Relaxed structures: I4/mmm In(110) on P2/c ScTaO4(110)

10 cells of In(110) on 3 of ScTaO4(110), with [3-31] along [1-10]; the film is strained by +2.9% and +0.3% in the plane and −2.7% along its normal. The learned potential PET-MAD placed the film on the substrate, for up to three pairs of terminations. DFT then relaxed up to 6 Å on each side of the interface, with the rest of the substrate held and the rest of the film rigid, and the same atoms of each slab alone.

The interface (In50O120Sc30Ta30), relaxed in r2SCAN+rVV10:
230
Lattice="-0.1221 7.4342 0 -15.3253 0 0 0 0 43.2" pbc="T T F"
O -13.961 0.898 6.82
O -8.853 0.898 6.82
O -3.745 0.898 6.82
O -13.503 4.347 6.883
O -8.394 4.347 6.883
O -3.286 4.347 6.883
Sc -13.729 6.354 7.453
Sc -8.621 6.354 7.453
Sc -3.513 6.354 7.453
Ta -13.981 2.64 7.563
Ta -8.872 2.64 7.563
Ta -3.764 2.64 7.563
O -10.6 3.022 7.976
O -5.492 3.022 7.976
O -0.383 3.022 7.976
O -11.974 6.916 8.074
O -6.865 6.916 8.074
O -1.757 6.916 8.074
O -13.093 2.359 9.197
O -7.985 2.359 9.197
O -2.876 2.359 9.197
O -14.715 6.033 9.21
O -9.606 6.033 9.21
O -4.498 6.033 9.21
Sc -11.3 3.192 9.847
Sc -6.192 3.192 9.847
Sc -1.083 3.192 9.847
Ta -11.298 6.923 9.799
Ta -6.19 6.923 9.799
Ta -1.082 6.923 9.799
O -10.445 1.213 10.047
O -5.337 1.213 10.047
O -0.229 1.213 10.047
O -12.21 5.03 10.082
O -7.102 5.03 10.082
O -1.994 5.03 10.082
O -14.658 3.717 10.898
O -9.549 3.717 10.898
O -4.441 3.717 10.898
O -12.944 7.325 10.852
O -7.835 7.325 10.852
O -2.727 7.325 10.852
Sc -13.83 1.682 11.112
Sc -8.721 1.682 11.112
Sc -3.613 1.682 11.112
Ta -13.854 5.409 11.113
Ta -8.745 5.409 11.113
Ta -3.637 5.409 11.113
O -10.375 6.382 11.643
O -5.266 6.382 11.643
O -0.158 6.382 11.643
O -12.106 2.675 11.767
O -6.998 2.675 11.767
O -1.889 2.675 11.767
O -13.102 5.328 12.841
O -7.994 5.328 12.841
O -2.885 5.328 12.841
O -14.788 1.627 12.941
O -9.679 1.627 12.941
O -4.571 1.627 12.941
Ta -11.311 2.616 13.477
Ta -6.202 2.616 13.477
Ta -1.094 2.616 13.477
Sc -11.372 6.332 13.477
Sc -6.263 6.332 13.477
Sc -1.155 6.332 13.477
O -12.234 0.713 13.714
O -7.125 0.713 13.714
O -2.017 0.713 13.714
O -10.548 4.335 13.681
O -5.439 4.335 13.681
O -0.331 4.335 13.681
O -12.942 2.98 14.54
O -7.834 2.98 14.54
O -2.725 2.98 14.54
O -14.75 6.793 14.573
O -9.642 6.793 14.573
O -4.533 6.793 14.573
Ta -13.865 1.078 14.778
Ta -8.757 1.078 14.778
Ta -3.648 1.078 14.778
Sc -13.926 4.796 14.777
Sc -8.818 4.796 14.777
Sc -3.709 4.796 14.777
O -10.388 2.066 15.313
O -5.28 2.066 15.313
O -0.171 2.066 15.313
O -12.196 5.8 15.413
O -7.087 5.8 15.413
O -1.979 5.8 15.413
O -13.102 0.995 16.507
O -7.994 0.995 16.507
O -2.885 0.995 16.507
O -14.91 4.729 16.607
O -9.802 4.729 16.607
O -4.693 4.729 16.607
Sc -11.372 1.999 17.143
Sc -6.263 1.999 17.143
Sc -1.155 1.999 17.143
Ta -11.433 5.717 17.142
Ta -6.325 5.717 17.142
Ta -1.216 5.717 17.142
O -10.548 0.002 17.347
O -5.439 0.002 17.347
O -0.331 0.002 17.347
O -12.356 3.815 17.38
O -7.247 3.815 17.38
O -2.139 3.815 17.38
O -14.75 2.46 18.239
O -9.642 2.46 18.239
O -4.533 2.46 18.239
O -13.064 6.082 18.206
O -7.956 6.082 18.206
O -2.848 6.082 18.206
Sc -13.926 0.463 18.443
Sc -8.818 0.463 18.443
Sc -3.709 0.463 18.443
Ta -13.987 4.179 18.444
Ta -8.879 4.179 18.444
Ta -3.77 4.179 18.444
O -10.51 5.168 18.979
O -5.402 5.168 18.979
O -0.293 5.168 18.979
O -12.196 1.467 19.079
O -7.087 1.467 19.079
O -1.979 1.467 19.079
O -13.21 4.112 20.161
O -8.083 4.112 20.154
O -2.98 4.112 20.16
O -14.924 0.408 20.269
O -9.819 0.408 20.272
O -4.71 0.402 20.273
Ta -11.45 1.38 20.811
Ta -6.339 1.368 20.808
Ta -1.224 1.379 20.809
Sc -11.483 5.112 20.8
Sc -6.361 5.112 20.801
Sc -1.248 5.116 20.803
O -10.652 3.079 21.007
O -5.541 3.065 21.027
O -0.443 3.083 21.029
O -12.48 6.902 21.065
O -7.376 6.893 21.056
O -2.263 6.896 21.055
O -13.091 1.762 21.842
O -7.98 1.752 21.838
O -2.873 1.746 21.854
O -14.863 5.571 21.891
O -9.761 5.567 21.885
O -4.646 5.562 21.87
Sc -8.902 3.579 22.041
Sc -14.017 3.591 22.092
Sc -3.789 3.582 22.062
Ta -14.12 7.3 22.125
Ta -9.023 7.296 22.116
Ta -3.903 7.286 22.116
O -5.471 0.743 22.716
O -10.572 0.781 22.706
O -0.355 0.776 22.677
O -12.238 4.464 22.718
O -7.125 4.452 22.733
O -2.026 4.486 22.749
O -3.217 7.211 23.834
O -13.448 7.31 23.849
O -8.308 7.27 23.825
O -9.638 3.665 23.908
O -4.553 3.727 23.926
O -14.777 3.695 23.964
Ta -11.318 4.199 24.334
Sc -1.365 0.478 24.439
Ta -6.264 4.122 24.357
Ta -1.16 4.175 24.371
Sc -6.464 0.447 24.488
Sc -11.575 0.471 24.49
O -1.72 2.435 24.872
O -6.829 2.422 24.953
O -12.047 2.54 24.957
O -11.287 5.963 24.977
O -0.883 5.993 25.018
O -6.293 5.872 25.152
In -13.423 2.555 26.85
In -3.045 4.468 27.048
In -15.024 6.207 27.017
In -3.862 0.159 27.141
In -9.134 0.897 27.133
In -9.786 3.97 27.298
In -7.388 5.829 27.282
In -1.027 1.55 27.446
In -5.557 2.737 27.419
In -12.167 7.333 27.629
In -12.658 4.729 29.044
In -0.324 3.895 29.28
In -6.521 0.571 29.483
In -5.002 5.286 29.498
In -7.819 3.468 29.6
In -2.03 6.516 29.562
In -10.956 2.161 29.674
In -3.289 2.24 29.699
In -9.81 6.428 29.685
In -14.196 0.717 29.852
In -8.842 1.433 31.964
In -1.179 1.433 31.964
In -13.464 2.92 31.964
In -5.801 2.92 31.964
In -10.423 4.407 31.964
In -2.761 4.407 31.964
In -15.045 5.894 31.964
In -7.383 5.894 31.964
In -12.005 7.381 31.964
In -4.342 7.381 31.964
In -14.193 0.683 34.235
In -6.531 0.683 34.235
In -11.152 2.17 34.235
In -3.49 2.17 34.235
In -8.112 3.656 34.235
In -0.449 3.656 34.235
In -12.734 5.143 34.235
In -5.071 5.143 34.235
In -9.693 6.63 34.235
In -2.031 6.63 34.235
In -8.842 1.431 36.53
In -1.179 1.431 36.53
In -13.464 2.918 36.53
In -5.801 2.918 36.53
In -10.423 4.405 36.53
In -2.761 4.405 36.53
In -15.045 5.892 36.53
In -7.383 5.892 36.53
In -12.005 7.379 36.53
In -4.342 7.379 36.53

The strained slab of I4/mmm In(110) alone (In50), relaxed in r2SCAN+rVV10:
50
Lattice="-0.1221 7.4342 0 -15.3253 0 0 0 0 22.4" pbc="T T F"
In -8.761 1.422 6.549
In -1.098 1.422 6.549
In -13.383 2.909 6.549
In -5.72 2.909 6.549
In -10.342 4.396 6.549
In -2.68 4.396 6.549
In -14.964 5.883 6.549
In -7.302 5.883 6.549
In -11.924 7.369 6.549
In -4.261 7.369 6.549
In -14.112 0.678 8.874
In -6.449 0.678 8.874
In -11.071 2.164 8.874
In -3.408 2.164 8.874
In -8.03 3.651 8.874
In -0.368 3.651 8.874
In -12.652 5.138 8.874
In -4.99 5.138 8.874
In -9.612 6.625 8.874
In -1.949 6.625 8.874
In -8.759 1.421 11.2
In -1.097 1.421 11.2
In -13.382 2.907 11.2
In -5.719 2.907 11.2
In -10.341 4.394 11.2
In -2.678 4.394 11.2
In -14.963 5.881 11.2
In -7.3 5.881 11.2
In -11.922 7.368 11.2
In -4.26 7.368 11.2
In -14.111 0.67 13.471
In -6.448 0.67 13.471
In -11.07 2.157 13.471
In -3.408 2.157 13.471
In -8.03 3.644 13.471
In -0.367 3.644 13.471
In -12.652 5.131 13.471
In -4.989 5.131 13.471
In -9.611 6.617 13.471
In -1.948 6.617 13.471
In -8.759 1.418 15.766
In -1.097 1.418 15.766
In -13.381 2.905 15.766
In -5.719 2.905 15.766
In -10.341 4.392 15.766
In -2.678 4.392 15.766
In -14.963 5.879 15.766
In -7.3 5.879 15.766
In -11.922 7.366 15.766
In -4.26 7.366 15.766
